Relaxed structures from a DFT study of interstitial H at the 1/2⟨110⟩ 60° dislocation in Cu (Fm-3m)

They can include metastable forms and reference structures, such as a clean host or a free molecule. Learned potentials proposed many of the starting structures, and made any amorphous part.

The defect in the dipole's cell (Cu630H), relaxed in PBEsol with the first 420 atoms held:
631
Lattice="38.3183 0 -0.6299 1.134 24.7042 0.6525 0 0 7.559" pbc="T T T"
Cu 37.302 9.267 -0.253
Cu 34.447 11.239 -0.177
Cu 31.819 0.883 -0.057
Cu 28.772 2.868 -0.083
Cu 25.798 4.902 -0.086
Cu 22.924 6.986 -0.073
Cu 27.272 6.958 -0.053
Cu 31.613 7.018 -0.056
Cu 18.603 7.118 -0.092
Cu 35.933 7.139 -0.117
Cu 33.022 9.123 -0.106
Cu 30.176 11.139 -0.064
Cu 31.607 13.244 -0.091
Cu 36.321 1.027 0.007
Cu 33.232 2.956 -0.027
Cu 37.722 3.107 0.033
Cu 30.205 4.933 -0.049
Cu 34.618 5.036 -0.019
Cu 24.434 9.028 -0.037
Cu 28.729 9.04 -0.048
Cu 20.152 9.137 -0.045
Cu 25.911 11.092 -0.016
Cu 27.36 13.18 -0.005
Cu 28.777 15.287 0.007
Cu 30.151 17.4 0.036
Cu 1.882 7.311 0.271
Cu 33.239 19.514 0.436
Cu 31.522 23.528 0.525
Cu 34.638 21.572 0.59
Cu 36.044 23.65 0.636
Cu 2.519 1.179 0.718
Cu 0.779 5.183 0.729
Cu 37.773 19.651 0.664
Cu 39.147 21.733 0.676
Cu 3.948 3.23 0.837
Cu 36.519 17.538 0.844
Cu 7.054 1.239 0.867
Cu 38.01 13.446 0.908
Cu 8.514 3.272 1.002
Cu 5.376 5.264 1.049
Cu 36.582 11.314 0.997
Cu 35.155 15.408 1.004
Cu 26.544 2.857 1.143
Cu 14.624 5.216 1.125
Cu 9.965 5.306 1.124
Cu 38.073 7.225 1.056
Cu 35.164 9.186 1.094
Cu 33.741 13.292 1.095
Cu 29.57 0.842 1.157
Cu 34.068 0.947 1.237
Cu 31.001 2.902 1.207
Cu 23.59 4.921 1.154
Cu 28.002 4.907 1.194
Cu 32.408 4.977 1.225
Cu 20.756 7.04 1.176
Cu 25.098 6.959 1.198
Cu 29.444 6.98 1.209
Cu 33.777 7.071 1.185
Cu 16.478 7.215 1.163
Cu 8.213 7.37 1.197
Cu 12.332 7.409 1.169
Cu 26.582 9.021 1.222
Cu 22.288 9.067 1.22
Cu 30.876 9.075 1.191
Cu 18.027 9.23 1.212
Cu 13.807 9.441 1.219
Cu 9.595 9.493 1.25
Cu 28.043 11.108 1.226
Cu 32.311 11.181 1.15
Cu 29.481 13.21 1.22
Cu 30.89 15.311 1.211
Cu 32.265 17.403 1.168
Cu 35.471 3.026 1.258
Cu 36.843 5.107 1.274
Cu 5.38 9.435 1.33
Cu 23.778 11.107 1.253
Cu 6.79 11.538 1.327
Cu 15.279 11.455 1.26
Cu 11.032 11.574 1.276
Cu 8.23 13.638 1.325
Cu 12.496 13.624 1.302
Cu 9.696 15.72 1.333
Cu 6.839 17.767 1.347
Cu 3.883 19.775 1.335
Cu 2.234 23.81 1.326
Cu 4.005 7.338 1.35
Cu 2.533 11.462 1.442
Cu 3.964 13.57 1.393
Cu 1.111 15.571 1.445
Cu 5.401 15.675 1.358
Cu 2.503 17.683 1.365
Cu 8.288 19.837 1.367
Cu 5.296 21.849 1.355
Cu 9.753 21.882 1.421
Cu 6.732 23.905 1.412
Cu 1.119 9.351 1.524
Cu 30.935 19.482 1.532
Cu 32.362 21.517 1.75
Cu 0.26 1.11 1.93
Cu 35.528 19.575 1.856
Cu 36.899 21.653 1.904
Cu 33.785 23.576 1.852
Cu 38.3 23.733 1.927
Cu 1.669 3.186 1.986
Cu 38.663 17.619 2.031
Cu 4.785 1.219 2.052
Cu 9.318 1.248 2.18
Cu 6.231 3.251 2.2
Cu 3.078 5.236 2.17
Cu 38.716 11.397 2.162
Cu 37.29 15.494 2.156
Cu 34.39 17.446 2.242
Cu 10.794 3.279 2.294
Cu 37.302 9.267 2.267
Cu 34.447 11.239 2.343
Cu 35.876 13.363 2.262
Cu 28.772 2.868 2.437
Cu 25.798 4.902 2.434
Cu 7.662 5.286 2.365
Cu 12.299 5.29 2.387
Cu 22.924 6.986 2.447
Cu 18.603 7.118 2.427
Cu 35.933 7.139 2.403
Cu 14.389 7.326 2.424
Cu 10.282 7.41 2.438
Cu 33.022 9.123 2.414
Cu 31.607 13.244 2.429
Cu 33.018 15.344 2.383
Cu 31.819 0.883 2.463
Cu 36.321 1.027 2.526
Cu 33.232 2.956 2.492
Cu 30.205 4.933 2.47
Cu 34.618 5.036 2.501
Cu 27.272 6.958 2.466
Cu 31.613 7.018 2.463
Cu 6.117 7.343 2.503
Cu 24.434 9.028 2.483
Cu 28.729 9.04 2.472
Cu 20.152 9.137 2.475
Cu 15.915 9.339 2.473
Cu 7.49 9.461 2.54
Cu 11.7 9.499 2.49
Cu 25.911 11.092 2.504
Cu 30.176 11.139 2.456
Cu 13.156 11.537 2.525
Cu 27.36 13.18 2.514
Cu 28.777 15.287 2.526
Cu 37.722 3.107 2.552
Cu 4.665 11.505 2.634
Cu 8.911 11.566 2.556
Cu 6.098 13.609 2.611
Cu 10.362 13.648 2.569
Cu 7.548 15.706 2.6
Cu 30.151 17.4 2.555
Cu 4.669 17.732 2.61
Cu 9.011 17.784 2.611
Cu 1.675 19.72 2.579
Cu 6.086 19.815 2.609
Cu 3.066 21.799 2.589
Cu 7.524 21.876 2.647
Cu 4.482 23.87 2.623
Cu 3.256 9.406 2.669
Cu 1.828 13.517 2.715
Cu 3.254 15.63 2.651
Cu 8.982 23.918 2.724
Cu 1.882 7.311 2.79
Cu 33.239 19.514 2.956
Cu 31.522 23.528 3.045
Cu 34.638 21.572 3.11
Cu 2.519 1.179 3.238
Cu 0.779 5.183 3.249
Cu 37.773 19.651 3.183
Cu 39.147 21.733 3.195
Cu 36.044 23.65 3.156
Cu 7.054 1.239 3.387
Cu 3.948 3.23 3.357
Cu 38.01 13.446 3.427
Cu 36.519 17.538 3.364
Cu 8.514 3.272 3.521
Cu 36.582 11.314 3.517
Cu 35.155 15.408 3.524
Cu 14.624 5.216 3.644
Cu 5.376 5.264 3.569
Cu 9.965 5.306 3.644
Cu 38.073 7.225 3.576
Cu 35.164 9.186 3.614
Cu 33.741 13.292 3.615
Cu 29.57 0.842 3.676
Cu 26.544 2.857 3.662
Cu 31.001 2.902 3.727
Cu 23.59 4.921 3.674
Cu 28.002 4.907 3.713
Cu 32.408 4.977 3.744
Cu 20.756 7.04 3.696
Cu 25.098 6.959 3.718
Cu 29.444 6.98 3.729
Cu 33.777 7.071 3.705
Cu 16.478 7.215 3.683
Cu 8.213 7.37 3.717
Cu 12.332 7.409 3.689
Cu 26.582 9.021 3.741
Cu 22.288 9.067 3.739
Cu 30.876 9.075 3.711
Cu 18.027 9.23 3.732
Cu 13.807 9.441 3.739
Cu 28.043 11.108 3.746
Cu 32.311 11.181 3.669
Cu 29.481 13.21 3.74
Cu 30.89 15.311 3.731
Cu 32.265 17.403 3.688
Cu 34.068 0.947 3.757
Cu 35.471 3.026 3.777
Cu 36.843 5.107 3.793
Cu 5.38 9.435 3.849
Cu 9.595 9.493 3.769
Cu 23.778 11.107 3.772
Cu 6.79 11.538 3.847
Cu 15.279 11.455 3.779
Cu 11.032 11.574 3.796
Cu 8.23 13.638 3.844
Cu 12.496 13.624 3.822
Cu 2.234 23.81 3.846
Cu 4.005 7.338 3.87
Cu 3.964 13.57 3.913
Cu 5.401 15.675 3.878
Cu 9.696 15.72 3.853
Cu 2.503 17.683 3.885
Cu 6.839 17.767 3.866
Cu 3.883 19.775 3.854
Cu 8.288 19.837 3.887
Cu 5.296 21.849 3.875
Cu 9.753 21.882 3.941
Cu 6.732 23.905 3.932
Cu 1.119 9.351 4.043
Cu 2.533 11.462 3.961
Cu 1.111 15.571 3.965
Cu 30.935 19.482 4.052
Cu 32.362 21.517 4.27
Cu 0.26 1.11 4.449
Cu 35.528 19.575 4.376
Cu 36.899 21.653 4.424
Cu 33.785 23.576 4.372
Cu 38.3 23.733 4.447
Cu 1.669 3.186 4.505
Cu 38.663 17.619 4.55
Cu 4.785 1.219 4.571
Cu 9.318 1.248 4.7
Cu 6.231 3.251 4.719
Cu 3.078 5.236 4.69
Cu 38.716 11.397 4.681
Cu 37.29 15.494 4.676
Cu 10.794 3.279 4.814
Cu 37.302 9.267 4.786
Cu 35.876 13.363 4.781
Cu 34.39 17.446 4.762
Cu 7.662 5.286 4.885
Cu 12.299 5.29 4.907
Cu 18.603 7.118 4.947
Cu 35.933 7.139 4.922
Cu 14.389 7.326 4.943
Cu 33.022 9.123 4.934
Cu 34.447 11.239 4.862
Cu 31.607 13.244 4.948
Cu 33.018 15.344 4.902
Cu 31.819 0.883 4.982
Cu 36.321 1.027 5.046
Cu 28.772 2.868 4.956
Cu 33.232 2.956 5.012
Cu 25.798 4.902 4.953
Cu 30.205 4.933 4.99
Cu 34.618 5.036 5.02
Cu 22.924 6.986 4.966
Cu 27.272 6.958 4.986
Cu 31.613 7.018 4.983
Cu 6.117 7.343 5.022
Cu 10.282 7.41 4.958
Cu 24.434 9.028 5.003
Cu 28.729 9.04 4.992
Cu 20.152 9.137 4.994
Cu 15.915 9.339 4.992
Cu 11.7 9.499 5.01
Cu 25.911 11.092 5.023
Cu 30.176 11.139 4.975
Cu 13.156 11.537 5.045
Cu 27.36 13.18 5.034
Cu 28.777 15.287 5.046
Cu 37.722 3.107 5.072
Cu 7.49 9.461 5.06
Cu 8.911 11.566 5.076
Cu 6.098 13.609 5.131
Cu 10.362 13.648 5.089
Cu 7.548 15.706 5.12
Cu 30.151 17.4 5.075
Cu 4.669 17.732 5.129
Cu 9.011 17.784 5.13
Cu 1.675 19.72 5.099
Cu 6.086 19.815 5.129
Cu 3.066 21.799 5.109
Cu 4.482 23.87 5.142
Cu 3.256 9.406 5.188
Cu 4.665 11.505 5.153
Cu 1.828 13.517 5.234
Cu 3.254 15.63 5.17
Cu 7.524 21.876 5.167
Cu 8.982 23.918 5.244
Cu 1.882 7.311 5.31
Cu 33.239 19.514 5.476
Cu 34.638 21.571 5.63
Cu 31.522 23.528 5.564
Cu 37.773 19.651 5.703
Cu 39.147 21.733 5.715
Cu 36.044 23.65 5.675
Cu 2.519 1.179 5.758
Cu 0.779 5.183 5.768
Cu 7.054 1.239 5.907
Cu 3.948 3.23 5.877
Cu 38.01 13.446 5.947
Cu 36.519 17.538 5.883
Cu 8.514 3.272 6.041
Cu 36.582 11.314 6.036
Cu 35.155 15.408 6.043
Cu 5.376 5.264 6.088
Cu 38.073 7.225 6.096
Cu 35.164 9.186 6.133
Cu 33.741 13.292 6.134
Cu 29.57 0.842 6.196
Cu 26.544 2.857 6.182
Cu 31.001 2.902 6.247
Cu 23.59 4.921 6.194
Cu 28.002 4.907 6.233
Cu 14.624 5.216 6.164
Cu 9.965 5.306 6.164
Cu 20.756 7.04 6.215
Cu 25.098 6.959 6.237
Cu 29.444 6.98 6.249
Cu 33.777 7.071 6.224
Cu 16.478 7.215 6.202
Cu 8.213 7.37 6.236
Cu 12.332 7.409 6.209
Cu 30.876 9.075 6.231
Cu 32.311 11.181 6.189
Cu 32.265 17.403 6.207
Cu 34.068 0.947 6.277
Cu 35.471 3.026 6.297
Cu 32.408 4.977 6.264
Cu 36.843 5.107 6.313
Cu 26.582 9.021 6.261
Cu 22.288 9.067 6.259
Cu 18.027 9.23 6.251
Cu 13.807 9.441 6.258
Cu 9.595 9.493 6.289
Cu 23.778 11.107 6.292
Cu 28.043 11.108 6.265
Cu 15.279 11.455 6.299
Cu 11.032 11.574 6.316
Cu 29.481 13.21 6.259
Cu 12.496 13.624 6.342
Cu 30.89 15.311 6.251
Cu 4.005 7.338 6.389
Cu 5.38 9.435 6.369
Cu 6.79 11.538 6.367
Cu 3.964 13.57 6.433
Cu 8.23 13.638 6.364
Cu 5.401 15.675 6.397
Cu 9.696 15.72 6.373
Cu 2.503 17.683 6.404
Cu 6.839 17.767 6.386
Cu 3.883 19.775 6.374
Cu 8.288 19.837 6.406
Cu 5.296 21.849 6.395
Cu 2.234 23.81 6.365
Cu 2.533 11.462 6.481
Cu 1.111 15.571 6.484
Cu 9.753 21.882 6.461
Cu 6.732 23.905 6.452
Cu 1.119 9.351 6.563
Cu 30.935 19.482 6.572
Cu 32.362 21.517 6.789
Cu 35.528 19.575 6.895
Cu 36.899 21.653 6.944
Cu 33.785 23.576 6.892
Cu 0.26 1.11 6.969
Cu 1.669 3.186 7.025
Cu 38.3 23.733 6.966
Cu 4.785 1.219 7.091
Cu 38.663 17.619 7.07
Cu 9.318 1.248 7.22
Cu 6.231 3.251 7.239
Cu 3.078 5.236 7.209
Cu 38.716 11.397 7.201
Cu 37.29 15.494 7.196
Cu 10.794 3.279 7.334
Cu 35.876 13.363 7.301
Cu 34.39 17.446 7.281
Cu 7.662 5.286 7.405
Cu 12.299 5.29 7.426
Cu 33.018 15.344 7.422
Cu 6.117 7.343 7.542
Cu 14.389 7.326 7.463
Cu 10.282 7.41 7.478
Cu 15.915 9.339 7.512
Cu 11.7 9.499 7.53
Cu 7.49 9.461 7.58
Cu 13.156 11.537 7.565
Cu 8.911 11.566 7.595
Cu 10.362 13.648 7.61
Cu 7.548 15.706 7.64
Cu 4.669 17.732 7.649
Cu 1.675 19.72 7.619
Cu 6.086 19.815 7.648
Cu 3.066 21.799 7.628
Cu 3.256 9.406 7.708
Cu 4.665 11.505 7.673
Cu 6.098 13.609 7.651
Cu 3.254 15.63 7.69
Cu 9.011 17.784 7.651
Cu 7.524 21.876 7.688
Cu 4.482 23.87 7.662
Cu 1.828 13.517 7.754
Cu 8.982 23.918 7.763
Cu 18.339 0.995 -0.261
Cu 27.322 0.825 -0.155
Cu 22.834 0.851 -0.229
Cu 19.852 2.971 -0.182
Cu 24.317 2.869 -0.146
Cu 21.376 4.966 -0.12
Cu 16.905 5.121 -0.135
Cu 21.646 11.158 -0.004
Cu 23.117 13.188 0.029
Cu 24.566 15.242 0.062
Cu 20.351 15.359 0.084
Cu 25.967 17.344 0.114
Cu 21.855 17.374 0.133
Cu 24.052 19.446 0.17
Cu 28.655 19.46 0.201
Cu 25.533 21.466 0.27
Cu 20.99 21.572 0.263
Cu 22.484 23.55 0.328
Cu 30.082 21.495 0.378
Cu 26.995 23.497 0.389
Cu 20.588 0.905 1.013
Cu 16.082 1.091 0.985
Cu 11.574 1.232 0.953
Cu 25.075 0.825 1.061
Cu 22.087 2.905 1.092
Cu 17.604 3.059 1.069
Cu 13.071 3.242 1.051
Cu 19.151 5.035 1.129
Cu 19.519 11.243 1.256
Cu 25.24 13.167 1.276
Cu 20.992 13.255 1.297
Cu 16.751 13.468 1.3
Cu 22.46 15.272 1.335
Cu 26.671 15.257 1.3
Cu 18.239 15.479 1.345
Cu 13.985 15.658 1.338
Cu 23.912 17.326 1.385
Cu 28.048 17.379 1.352
Cu 19.783 17.481 1.397
Cu 15.519 17.683 1.383
Cu 11.184 17.778 1.361
Cu 26.368 19.44 1.435
Cu 21.724 19.486 1.438
Cu 17.141 19.687 1.432
Cu 12.699 19.812 1.408
Cu 23.25 21.483 1.508
Cu 18.691 21.662 1.502
Cu 14.207 21.823 1.47
Cu 15.711 23.817 1.549
Cu 11.226 23.914 1.505
Cu 27.805 21.475 1.569
Cu 24.734 23.503 1.612
Cu 20.219 23.627 1.573
Cu 29.256 23.507 1.707
Cu 13.827 1.178 2.232
Cu 22.831 0.848 2.291
Cu 18.339 0.991 2.258
Cu 19.851 2.971 2.337
Cu 15.343 3.156 2.32
Cu 27.321 0.824 2.364
Cu 24.316 2.868 2.373
Cu 21.376 4.966 2.399
Cu 16.904 5.122 2.384
Cu 21.646 11.157 2.516
Cu 17.398 11.349 2.517
Cu 23.117 13.188 2.549
Cu 18.871 13.358 2.559
Cu 14.626 13.561 2.561
Cu 24.567 15.24 2.582
Cu 20.35 15.363 2.603
Cu 16.118 15.582 2.603
Cu 11.843 15.706 2.594
Cu 25.968 17.343 2.635
Cu 13.356 17.744 2.632
Cu 10.491 19.836 2.648
Cu 21.86 17.37 2.651
Cu 17.665 17.598 2.651
Cu 24.055 19.44 2.688
Cu 28.655 19.459 2.721
Cu 19.411 19.592 2.695
Cu 14.916 19.761 2.681
Cu 16.441 21.754 2.744
Cu 11.979 21.866 2.71
Cu 25.525 21.463 2.789
Cu 20.968 21.551 2.756
Cu 17.959 23.731 2.822
Cu 13.467 23.882 2.792
Cu 30.083 21.494 2.898
Cu 22.478 23.544 2.85
Cu 26.992 23.495 2.908
Cu 20.588 0.908 3.532
Cu 16.083 1.09 3.506
Cu 11.574 1.232 3.473
Cu 25.075 0.825 3.58
Cu 22.087 2.906 3.611
Cu 17.603 3.059 3.586
Cu 13.071 3.242 3.571
Cu 19.151 5.035 3.649
Cu 19.519 11.244 3.776
Cu 25.24 13.166 3.796
Cu 20.992 13.255 3.815
Cu 16.751 13.468 3.82
Cu 26.671 15.257 3.82
Cu 22.46 15.272 3.856
Cu 18.239 15.48 3.864
Cu 13.986 15.659 3.858
Cu 23.911 17.326 3.905
Cu 28.048 17.378 3.872
Cu 19.783 17.485 3.913
Cu 15.52 17.684 3.903
Cu 11.184 17.778 3.88
Cu 21.727 19.487 3.939
Cu 17.145 19.688 3.95
Cu 12.7 19.811 3.926
Cu 26.369 19.44 3.955
Cu 23.254 21.483 4.027
Cu 18.693 21.663 4.004
Cu 14.208 21.823 3.991
Cu 11.226 23.914 4.025
Cu 27.806 21.475 4.087
Cu 24.735 23.503 4.131
Cu 20.219 23.63 4.093
Cu 15.71 23.817 4.07
Cu 29.256 23.507 4.226
Cu 22.834 0.852 4.811
Cu 18.338 0.997 4.777
Cu 13.827 1.178 4.752
Cu 15.342 3.157 4.84
Cu 27.323 0.825 4.884
Cu 24.317 2.87 4.893
Cu 19.852 2.973 4.857
Cu 21.376 4.966 4.918
Cu 16.905 5.121 4.904
Cu 21.646 11.158 5.035
Cu 17.398 11.349 5.036
Cu 23.117 13.187 5.069
Cu 18.87 13.357 5.078
Cu 14.627 13.561 5.08
Cu 24.566 15.241 5.102
Cu 20.35 15.36 5.122
Cu 16.118 15.582 5.122
Cu 11.842 15.705 5.113
Cu 25.967 17.344 5.155
Cu 21.856 17.375 5.17
Cu 17.666 17.598 5.172
Cu 13.355 17.743 5.152
Cu 24.055 19.445 5.206
Cu 28.656 19.46 5.241
Cu 19.389 19.57 5.19
Cu 10.492 19.836 5.167
Cu 14.911 19.76 5.2
Cu 21 21.575 5.245
Cu 11.979 21.866 5.23
Cu 25.535 21.466 5.308
Cu 16.445 21.75 5.262
Cu 17.965 23.727 5.341
Cu 13.467 23.882 5.312
Cu 30.083 21.495 5.417
Cu 26.996 23.498 5.428
Cu 22.485 23.553 5.37
Cu 16.083 1.09 6.025
Cu 11.573 1.233 5.992
Cu 25.078 0.828 6.101
Cu 20.592 0.912 6.052
Cu 22.088 2.908 6.131
Cu 17.603 3.059 6.107
Cu 13.071 3.241 6.091
Cu 19.151 5.035 6.169
Cu 19.519 11.243 6.295
Cu 25.24 13.167 6.316
Cu 20.992 13.255 6.335
Cu 16.75 13.466 6.339
Cu 26.671 15.256 6.34
Cu 22.459 15.273 6.375
Cu 18.237 15.474 6.384
Cu 13.984 15.657 6.377
Cu 23.908 17.331 6.425
Cu 28.048 17.379 6.391
Cu 19.779 17.471 6.434
Cu 15.517 17.681 6.423
Cu 11.184 17.777 6.4
Cu 12.699 19.811 6.446
Cu 26.368 19.441 6.475
Cu 21.767 19.484 6.466
Cu 17.127 19.68 6.47
H 20.21 20.553 6.505
Cu 23.273 21.497 6.547
Cu 18.674 21.669 6.533
Cu 14.208 21.823 6.509
Cu 11.226 23.914 6.545
Cu 27.807 21.476 6.607
Cu 20.224 23.641 6.613
Cu 15.711 23.817 6.589
Cu 24.743 23.51 6.651
Cu 29.257 23.508 6.746
Cu 13.827 1.178 7.271
Cu 15.342 3.157 7.359
Cu 17.398 11.348 7.556
Cu 18.87 13.356 7.598
Cu 14.627 13.561 7.6
Cu 16.119 15.582 7.642
Cu 11.842 15.705 7.633
Cu 17.666 17.597 7.69
Cu 13.354 17.743 7.672
Cu 10.492 19.836 7.687
Cu 14.91 19.76 7.721
Cu 11.979 21.866 7.749
Cu 19.378 19.567 7.761
Cu 16.444 21.75 7.784
Cu 13.467 23.881 7.831
Cu 17.965 23.726 7.862
